Relaxed point defects in Ag2CdSiSeS3 (Cm)

Each is one defect in a periodic cell, named by the atoms that it adds and removes. Nearby atoms may have rearranged, and its site needn't be the most stable one. Unless it was free, the lattice is the bulk crystal's, which may come from another functional.

Si in place of one Se atom (Ag12Cd6S18Se5Si7, charge -2), relaxed in r2SCAN:
48
Lattice="7.9565 -3.9381 -5.8395 -8.0529 3.9381 -5.8557 8.0047 7.8762 0.0081" pbc="T T T"
S 1.913 2.275 -10.175
S 5.848 6.182 -10.204
Si 1.858 3.984 -8.919
Si 5.804 0.031 -8.832
Cd 5.934 4.044 -8.832
Si 5.903 7.878 -8.796
Cd 1.568 -0.006 -8.678
S 4.049 0.052 -7.657
S 4.021 7.866 -7.684
S 8.2 3.843 -7.614
S 0.163 4.029 -7.628
Se 11.7 3.948 -7.511
Se 3.644 3.97 -7.47
Se 7.585 -0.036 -7.384
Se -4.371 3.905 -7.43
Se -0.435 7.898 -7.396
Si 7.53 7.888 -7.252
Ag -0.064 2.008 -6.009
Ag 7.909 5.877 -6.013
Ag 3.888 -1.773 -5.918
Ag 3.912 1.826 -5.86
Ag 11.957 1.866 -5.889
Ag 4.052 6.127 -5.88
Ag 4.056 9.571 -5.853
Ag 7.946 -2.175 -5.751
Ag 7.892 2.092 -5.807
Ag -0.011 5.771 -5.812
Ag -4.002 6.016 -5.808
Ag -0.005 10.043 -5.766
S 5.84 -2.248 -4.367
S 1.911 1.727 -4.287
S 9.937 1.767 -4.34
S 5.883 2.178 -4.26
S -2.015 2.303 -4.321
S 5.971 5.572 -4.303
S -2.029 5.698 -4.266
S 2.007 6.089 -4.325
S 9.896 6.177 -4.308
S 2.006 9.534 -4.337
Si 1.932 7.832 -3.075
Cd 5.993 7.881 -3.127
Cd 5.952 -0.116 -2.986
Si 1.901 -0.001 -3.022
Si 5.842 3.902 -2.983
Cd 9.835 3.968 -2.984
Cd 1.867 3.915 -2.949
S 0.179 -0.003 -1.752
S 4.128 3.898 -1.715

Si in place of one Se atom (Ag12Cd6S18Se5Si7, charge -1, atomic moments summing to 0.5 μB), relaxed in r2SCAN:
48
Lattice="7.9565 -3.9381 -5.8395 -8.0529 3.9381 -5.8557 8.0047 7.8762 0.0081" pbc="T T T"
S 1.971 2.275 -10.262
S 5.776 6.155 -10.258
Cd 1.791 -0.006 -8.911
Si 1.82 3.905 -8.903
Si 5.813 7.856 -8.909
Cd 5.916 4.009 -8.837
S 4.099 0.061 -7.662
S 4.057 7.823 -7.651
S 0.153 3.706 -7.568
S 8.16 4.175 -7.571
Si 7.677 7.863 -7.599
Se 3.625 3.944 -7.476
Se 11.625 3.935 -7.47
Se 7.612 -0.011 -7.357
Se -4.332 3.934 -7.387
Se -0.434 7.896 -7.39
Ag 7.856 2.259 -5.986
Ag -0.047 5.646 -6.003
Ag 3.855 -1.762 -5.94
Ag 4.124 9.602 -5.904
Ag -0.042 1.514 -5.764
Ag 3.973 1.828 -5.845
Ag 11.785 1.827 -5.848
Ag -3.876 6.075 -5.822
Ag 3.899 6.055 -5.835
Ag 7.939 -2.173 -5.734
Ag 7.903 6.399 -5.701
Ag -0.031 10.047 -5.746
S 5.812 -2.229 -4.382
S 2.044 9.532 -4.423
S 9.794 1.713 -4.291
S 5.949 2.193 -4.274
S -2.022 2.26 -4.282
S 5.894 5.613 -4.3
S -1.948 5.686 -4.272
S 1.86 6.147 -4.298
S 1.982 1.72 -4.236
S 9.953 6.162 -4.227
Si 1.873 7.904 -3.062
Cd 5.964 -0.072 -2.983
Si 1.935 0.001 -2.955
Si 5.862 3.916 -3.001
Cd 9.85 3.908 -2.95
Si -2.094 3.969 -2.997
Cd 1.875 3.961 -2.952
Cd 5.946 7.871 -3.009
S 0.188 0.001 -1.722
S 4.142 3.92 -1.743

Si in place of one Ag atom (Ag11Cd6S18Se6Si7, charge +3), loosely relaxed in r2SCAN:
48
Lattice="7.9565 -3.9381 -5.8395 -8.0529 3.9381 -5.8557 8.0047 7.8762 0.0081" pbc="T T T"
S 1.646 2.177 -10.468
S 5.949 6.109 -10.233
Si 1.688 4.012 -8.961
Si 6.004 7.775 -8.951
Cd 1.9 -0.198 -8.922
Cd 5.8 3.908 -8.867
S 4.246 7.93 -7.774
S 0.012 3.898 -7.688
S 4.06 0.04 -7.566
Se 3.483 3.89 -7.576
S 8.052 3.94 -7.642
Se -0.317 7.834 -7.472
Se 7.724 7.917 -7.494
Se -4.297 3.82 -7.408
Se 11.493 3.997 -7.297
Se 7.644 -0.071 -7.211
Si 7.919 -1.975 -5.893
Ag 12.001 1.818 -5.875
Ag -0.035 5.706 -5.864
Ag 7.921 5.751 -5.874
Ag 3.978 6.101 -5.941
Ag -0.013 9.91 -5.91
Ag 3.832 1.906 -5.82
Ag -0.05 2.148 -5.842
Ag 7.977 2.272 -5.816
Ag -3.932 5.889 -5.807
Ag 4.091 9.477 -5.798
Ag 3.811 -1.691 -5.739
S 6.152 -2.228 -4.611
S 9.938 1.734 -4.388
S 5.883 2.346 -4.402
S 1.986 9.469 -4.399
S 5.932 5.73 -4.259
S 1.955 6.101 -4.298
S 1.878 1.808 -4.19
S -2.005 2.115 -4.205
S -1.982 5.537 -4.211
S 9.801 6.291 -4.177
Cd 5.874 0.192 -3.089
Si -2.198 3.822 -2.975
Si 5.915 3.982 -3.008
Cd 9.961 3.956 -3.026
Si 1.856 7.827 -3.02
Si 1.97 0.123 -2.923
Cd 2.074 4.005 -2.89
Cd 5.742 7.826 -2.847
S 4.271 3.869 -1.644
S 0.18 0.232 -1.403

Si in place of one Ag atom (Ag11Cd6S18Se6Si7, charge +2, atomic moments summing to 0.6 μB), loosely relaxed in r2SCAN:
48
Lattice="7.9565 -3.9381 -5.8395 -8.0529 3.9381 -5.8557 8.0047 7.8762 0.0081" pbc="T T T"
S 1.741 2.253 -10.283
S 5.948 6.167 -10.221
Cd 1.864 -0.104 -8.905
Cd 5.828 3.95 -8.871
Si 1.777 4.013 -8.893
Si 5.933 7.84 -8.922
S 4.185 7.91 -7.718
S 4.064 0.027 -7.583
S 0.07 3.937 -7.638
S 8.072 3.915 -7.626
Se 3.569 3.951 -7.49
Se 7.668 7.909 -7.462
Se -4.366 3.846 -7.434
Se 11.548 3.96 -7.361
Se -0.346 7.853 -7.447
Se 7.626 -0.103 -7.236
Si 7.929 -2.102 -5.857
Ag 12.004 1.809 -5.86
Ag 7.931 5.736 -5.881
Ag 3.973 6.122 -5.882
Ag -0.008 9.99 -5.92
Ag 3.932 -1.758 -5.809
Ag 3.894 1.882 -5.842
Ag -0.034 2.153 -5.849
Ag 7.984 2.213 -5.803
Ag -0.04 5.723 -5.833
Ag -4.027 5.925 -5.81
Ag 4.037 9.535 -5.807
S 6.043 -2.172 -4.441
S 5.909 2.292 -4.357
S 1.956 9.516 -4.362
S 9.962 1.74 -4.345
S 1.914 1.768 -4.262
S -2.029 2.17 -4.257
S 5.939 5.678 -4.289
S 1.943 6.109 -4.288
S 9.891 6.221 -4.3
S -2.026 5.577 -4.235
Si 1.926 0.044 -3.023
Cd 5.889 0.142 -3.008
Si -2.181 3.859 -2.986
Si 5.905 3.958 -3.004
Cd 9.925 3.966 -3.022
Si 1.861 7.841 -3.021
Cd 2.013 3.955 -2.918
Cd 5.791 7.832 -2.947
S 0.151 0.092 -1.694
S 4.232 3.879 -1.673

Si in place of one Cd atom (Ag12Cd5S18Se6Si7, charge +2), loosely relaxed in r2SCAN:
48
Lattice="7.9565 -3.9381 -5.8395 -8.0529 3.9381 -5.8557 8.0047 7.8762 0.0081" pbc="T T T"
S 5.946 6.146 -10.209
S 1.908 1.886 -10.028
Si 5.923 7.885 -8.993
Si 1.935 0.001 -8.859
Cd 5.863 3.941 -8.846
Si 1.839 3.822 -8.747
Si 9.843 4.056 -8.737
S 3.829 0.021 -7.718
S 0.092 3.877 -7.561
S 4.294 7.856 -7.621
Se 7.96 7.863 -7.595
Se -4.381 3.958 -7.465
S 8.097 3.99 -7.548
Se -0.354 7.865 -7.48
Se 7.417 -0.001 -7.433
Se 3.645 3.898 -7.383
Se 11.642 3.988 -7.364
Ag 8.038 -2.166 -5.862
Ag -0.041 5.77 -5.861
Ag -4.068 6.074 -5.914
Ag 3.914 9.733 -5.927
Ag 0.028 9.999 -5.89
Ag 3.917 -1.732 -5.827
Ag 3.9 1.781 -5.781
Ag 11.98 1.776 -5.837
Ag -0.038 2.061 -5.818
Ag 8.002 2.121 -5.838
Ag 8.012 5.78 -5.778
Ag 3.939 6.075 -5.829
S 5.988 -2.192 -4.365
S -2.141 2.184 -4.36
S -2.11 5.664 -4.363
S 9.95 1.472 -4.318
S 1.9 1.75 -4.261
S 5.949 2.233 -4.34
S 5.932 5.658 -4.333
S 1.91 6.403 -4.319
S 9.967 6.135 -4.25
S 1.951 9.93 -4.18
Si -2.214 3.927 -3.15
Si 1.877 0.005 -3.017
Cd 5.908 0.031 -3.018
Cd 9.989 3.818 -3.003
Si 5.878 3.942 -3.043
Cd 1.802 4.058 -3.003
Cd 5.906 7.845 -2.987
S 0.152 0 -1.773
S 4.121 3.963 -1.807

Si in place of one Cd atom (Ag12Cd5S18Se6Si7, charge +1, atomic moments summing to 0.6 μB), loosely relaxed in r2SCAN:
48
Lattice="7.9565 -3.9381 -5.8395 -8.0529 3.9381 -5.8557 8.0047 7.8762 0.0081" pbc="T T T"
S 5.86 6.157 -10.212
S 1.913 1.848 -9.944
Si 5.757 7.894 -8.968
Cd 5.872 3.946 -8.855
Si 1.844 3.789 -8.768
Si 9.846 4.089 -8.751
Si 1.943 -0.001 -8.574
S 4.098 0.012 -7.751
S 0.106 3.867 -7.562
S 4.08 7.892 -7.643
Se 7.659 7.873 -7.624
Se 7.627 -0.048 -7.46
Se -4.383 3.95 -7.48
S 8.104 4.005 -7.544
Se -0.379 7.93 -7.457
Se 3.647 3.884 -7.387
Se 11.64 3.99 -7.366
Ag 3.896 -1.673 -5.874
Ag 11.935 1.77 -5.864
Ag 0.002 1.979 -5.871
Ag 7.973 2.097 -5.881
Ag -0.001 5.787 -5.915
Ag 3.933 6.081 -5.865
Ag 3.892 9.75 -5.864
Ag 8.045 -2.211 -5.788
Ag 3.96 1.704 -5.84
Ag 7.95 5.88 -5.833
Ag -4.073 6.014 -5.835
Ag 0.03 10.079 -5.799
S 5.914 -2.197 -4.385
S -2.064 2.189 -4.389
S -2.017 5.665 -4.368
S 9.922 1.455 -4.327
S 1.95 1.739 -4.31
S 5.964 2.232 -4.325
S 5.904 5.66 -4.326
S 9.929 6.149 -4.302
S 1.92 6.421 -4.324
S 1.955 9.965 -4.095
Cd 9.883 3.819 -3.055
Si -2.046 3.919 -3.138
Cd 1.911 4.06 -3.052
Si 1.882 0.006 -3.05
Cd 5.921 0.006 -3.022
Si 5.877 3.946 -3.035
Cd 5.91 7.871 -2.996
S 0.165 0.005 -1.784
S 4.142 3.908 -1.777

Ag in place of one Cd atom (Ag25Cd11S36Se12Si12, charge -1), relaxed in r2SCAN:
96
Lattice="12.0552 0 5.8598 -0.0964 -7.8762 -11.6952 -0.0964 7.8762 -11.6952" pbc="T T T"
Ag 1.735 -0.007 -20.613
S 3.995 0.003 -19.348
Se 7.54 0.002 -19.109
Ag -0.143 -2.095 -17.586
Ag 3.87 -1.745 -17.57
Ag 3.865 1.76 -17.577
S 5.824 -2.239 -16.013
S 1.834 -1.707 -16.018
S 9.831 -1.7 -15.99
S 1.832 1.711 -16.02
S 9.826 1.704 -15.99
S 5.82 2.242 -16.015
Cd 1.798 -3.927 -14.694
Si 1.775 0.003 -14.732
Cd 5.791 0.002 -14.717
Si 9.786 0.002 -14.673
Cd 1.792 3.929 -14.697
S 4.064 -3.949 -13.452
S 0.049 0.002 -13.471
S 8.019 -0.002 -13.453
S 4.06 3.948 -13.456
Se 7.569 -3.942 -13.274
Se 3.556 0.005 -13.289
Se 11.564 0.005 -13.297
Se 7.565 3.947 -13.276
Ag 3.919 -2.133 -11.697
Ag -0.084 -1.803 -11.702
Ag 7.924 -1.8 -11.685
Ag -0.083 1.81 -11.703
Ag 7.921 1.8 -11.692
Ag 3.915 2.14 -11.692
Ag 11.905 2.101 -11.722
Ag 3.911 5.729 -11.659
Ag -0.062 -6.09 -11.643
Ag 3.91 -5.724 -11.643
Ag -0.052 6.093 -11.642
S 1.888 -2.194 -10.163
S 9.897 -2.235 -10.156
S 5.89 -1.707 -10.152
S 5.89 1.714 -10.152
S 1.887 2.193 -10.158
S 9.891 2.239 -10.156
S 1.9 5.623 -10.151
S 5.913 -6.171 -10.149
S 1.894 -5.626 -10.148
S 5.907 6.174 -10.15
Si 1.828 -3.935 -8.899
Si 9.833 -3.935 -8.857
Si 5.83 0.003 -8.866
Cd 9.849 0.001 -8.866
Si 1.83 3.935 -8.896
Si 9.83 3.939 -8.857
Cd 5.83 -3.953 -8.843
Cd 1.843 -0.003 -8.845
Cd 5.827 3.957 -8.842
S 0.11 -3.923 -7.617
S 8.104 -3.938 -7.603
S 4.113 0.001 -7.601
S 0.11 3.924 -7.617
S 8.102 3.94 -7.602
Se 11.608 -3.954 -7.41
Se 3.6 -3.931 -7.427
Se 7.617 0.004 -7.429
Se 3.601 3.943 -7.424
Se 11.606 3.961 -7.41
Ag 7.963 -5.741 -5.83
Ag -0.03 -2.146 -5.846
Ag 7.968 -2.136 -5.839
Ag 3.956 -1.811 -5.843
Ag 3.961 1.817 -5.847
Ag -0.03 2.146 -5.844
Ag 7.967 2.139 -5.835
Ag 7.969 5.743 -5.828
S 5.935 -2.224 -4.308
S 1.934 -1.705 -4.302
S 9.939 -1.707 -4.304
S 1.936 1.71 -4.302
S 9.94 1.71 -4.303
S 5.937 2.228 -4.305
Cd 9.916 -3.955 -2.996
Si 5.878 -3.937 -3.021
Si 1.882 0.003 -3.007
Cd 5.885 0.001 -2.99
Si 9.881 0.001 -3.014
Si 5.881 3.941 -3.018
Cd 9.918 3.959 -2.997
S 8.154 -0.002 -1.759
S 0.162 0 -1.747
Se 3.657 0.006 -1.559
Se 11.651 0.002 -1.561
Ag 8.018 -1.798 0.017
Ag 8.024 1.797 0.013
S 9.994 -2.23 1.546
S 9.996 2.233 1.548
Si 5.923 0.002 2.859
Cd 9.962 0.001 2.866
